Relaxed structures: Hf3ZrCN3

In Hf3ZrCN3, one N atom in 12 was replaced by O, Cl or As. All runs used one cell of 32 atoms, in which the atoms and the lattice relaxed.

Hf3ZrCN3 (Pm-3m), relaxed in r2SCAN (VASP):
{"group": "Pm-3m", "cell": {"a": 4.561}, "sites": [["C", "1b", 0.5, 0.5, 0.5], ["Hf", "3c", 0, 0.5, 0.5], ["N", "3d", 0, 0, 0.5], ["Zr", "1a", 0, 0, 0]]}

Hf3ZrCN3 (Pm-3m), relaxed in PBEsol (VASP):
{"group": "Pm-3m", "cell": {"a": 4.535}, "sites": [["C", "1b", 0.5, 0.5, 0.5], ["Hf", "3c", 0, 0.5, 0.5], ["N", "3d", 0, 0, 0.5], ["Zr", "1a", 0, 0, 0]]}

Hf3ZrCN3 (Pm-3m), relaxed in MS-B86bl (VASP):
{"group": "Pm-3m", "cell": {"a": 4.563}, "sites": [["C", "1b", 0.5, 0.5, 0.5], ["Hf", "3c", 0, 0.5, 0.5], ["N", "3d", 0, 0, 0.5], ["Zr", "1a", 0, 0, 0]]}

O substituting for N in Hf3ZrCN3 (Pm-3m), 1 in 12, relaxed in r2SCAN (VASP):
{"group": "I4/mmm", "cell": {"a": 9.124, "c": 9.123}, "sites": [["C", "8h", 0.2485, 0.2485, 0.5], ["Hf", "8f", 0.25, 0.25, 0.25], ["Hf", "8i", 0, 0.2481, 0], ["Hf", "8j", 0, 0.2587, 0.5], ["N", "2a", 0, 0, 0], ["N", "4c", 0, 0.5, 0], ["N", "16n", 0, 0.2491, 0.2512], ["O", "2b", 0, 0, 0.5], ["Zr", "4d", 0, 0.5, 0.25], ["Zr", "4e", 0, 0, 0.2422]]}

O substituting for N in Hf3ZrCN3 (Pm-3m), 1 in 12, relaxed in PBEsol (VASP):
{"group": "I4/mmm", "cell": {"a": 9.073, "c": 9.071}, "sites": [["C", "8h", 0.2487, 0.2487, 0.5], ["Hf", "8f", 0.25, 0.25, 0.25], ["Hf", "8i", 0, 0.2484, 0], ["Hf", "8j", 0, 0.2578, 0.5], ["N", "2a", 0, 0, 0], ["N", "4c", 0, 0.5, 0], ["N", "16n", 0, 0.2493, 0.2509], ["O", "2b", 0, 0, 0.5], ["Zr", "4d", 0, 0.5, 0.25], ["Zr", "4e", 0, 0, 0.2428]]}

O substituting for N in Hf3ZrCN3 (Pm-3m), 1 in 12, relaxed in MS-B86bl (VASP):
{"group": "I4/mmm", "cell": {"a": 9.129, "c": 9.128}, "sites": [["C", "8h", 0.2485, 0.2485, 0.5], ["Hf", "8f", 0.25, 0.25, 0.25], ["Hf", "8i", 0, 0.2481, 0], ["Hf", "8j", 0, 0.259, 0.5], ["N", "2a", 0, 0, 0], ["N", "4c", 0, 0.5, 0], ["N", "16n", 0, 0.249, 0.2512], ["O", "2b", 0, 0, 0.5], ["Zr", "4d", 0, 0.5, 0.25], ["Zr", "4e", 0, 0, 0.2418]]}

Cl substituting for N in Hf3ZrCN3 (Pm-3m), 1 in 12, relaxed in r2SCAN (VASP):
{"group": "I4/mmm", "cell": {"a": 9.213, "c": 9.225}, "sites": [["C", "8h", 0.2484, 0.2484, 0.5], ["Cl", "2b", 0, 0, 0.5], ["Hf", "8f", 0.25, 0.25, 0.25], ["Hf", "8i", 0, 0.2468, 0], ["Hf", "8j", 0, 0.274, 0.5], ["N", "2a", 0, 0, 0], ["N", "4c", 0, 0.5, 0], ["N", "16n", 0, 0.2488, 0.2514], ["Zr", "4d", 0, 0.5, 0.25], ["Zr", "4e", 0, 0, 0.227]]}

Cl substituting for N in Hf3ZrCN3 (Pm-3m), 1 in 12, relaxed in PBEsol (VASP):
{"group": "I4/mmm", "cell": {"a": 9.157, "c": 9.165}, "sites": [["C", "8h", 0.2486, 0.2486, 0.5], ["Cl", "2b", 0, 0, 0.5], ["Hf", "8f", 0.25, 0.25, 0.25], ["Hf", "8i", 0, 0.2475, 0], ["Hf", "8j", 0, 0.2724, 0.5], ["N", "2a", 0, 0, 0], ["N", "4c", 0, 0.5, 0], ["N", "16n", 0, 0.2492, 0.2509], ["Zr", "4d", 0, 0.5, 0.25], ["Zr", "4e", 0, 0, 0.2285]]}

Cl substituting for N in Hf3ZrCN3 (Pm-3m), 1 in 12, relaxed in MS-B86bl (VASP):
{"group": "I4/mmm", "cell": {"a": 9.217, "c": 9.231}, "sites": [["C", "8h", 0.2483, 0.2483, 0.5], ["Cl", "2b", 0, 0, 0.5], ["Hf", "8f", 0.25, 0.25, 0.25], ["Hf", "8i", 0, 0.247, 0], ["Hf", "8j", 0, 0.2742, 0.5], ["N", "2a", 0, 0, 0], ["N", "4c", 0, 0.5, 0], ["N", "16n", 0, 0.2486, 0.2515], ["Zr", "4d", 0, 0.5, 0.25], ["Zr", "4e", 0, 0, 0.2267]]}

As substituting for N in Hf3ZrCN3 (Pm-3m), 1 in 12, relaxed in r2SCAN (VASP):
{"group": "I4/mmm", "cell": {"a": 9.246, "c": 9.255}, "sites": [["As", "2b", 0, 0, 0.5], ["C", "8h", 0.2488, 0.2488, 0], ["Hf", "8f", 0.25, 0.25, 0.25], ["Hf", "8i", 0, 0.2474, 0], ["Hf", "8j", 0, 0.2682, 0.5], ["N", "2a", 0, 0, 0], ["N", "4c", 0, 0.5, 0], ["N", "16n", 0, 0.2515, 0.2486], ["Zr", "4d", 0, 0.5, 0.25], ["Zr", "4e", 0, 0, 0.232]]}

As substituting for N in Hf3ZrCN3 (Pm-3m), 1 in 12, relaxed in PBEsol (VASP):
{"group": "I4/mmm", "cell": {"a": 9.194, "c": 9.2}, "sites": [["As", "2b", 0, 0, 0.5], ["C", "8h", 0.249, 0.249, 0], ["Hf", "8f", 0.25, 0.25, 0.25], ["Hf", "8i", 0, 0.2477, 0], ["Hf", "8j", 0, 0.2682, 0.5], ["N", "2a", 0, 0, 0], ["N", "4c", 0, 0.5, 0], ["N", "16n", 0, 0.2513, 0.2487], ["Zr", "4d", 0, 0.5, 0.25], ["Zr", "4e", 0, 0, 0.2319]]}

As substituting for N in Hf3ZrCN3 (Pm-3m), 1 in 12, relaxed in MS-B86bl (VASP):
{"group": "I4/mmm", "cell": {"a": 9.248, "c": 9.257}, "sites": [["As", "2b", 0, 0, 0.5], ["C", "8h", 0.2489, 0.2489, 0], ["Hf", "8f", 0.25, 0.25, 0.25], ["Hf", "8i", 0, 0.2475, 0], ["Hf", "8j", 0, 0.268, 0.5], ["N", "2a", 0, 0, 0], ["N", "4c", 0, 0.5, 0], ["N", "16n", 0, 0.2514, 0.2486], ["Zr", "4d", 0, 0.5, 0.25], ["Zr", "4e", 0, 0, 0.2321]]}
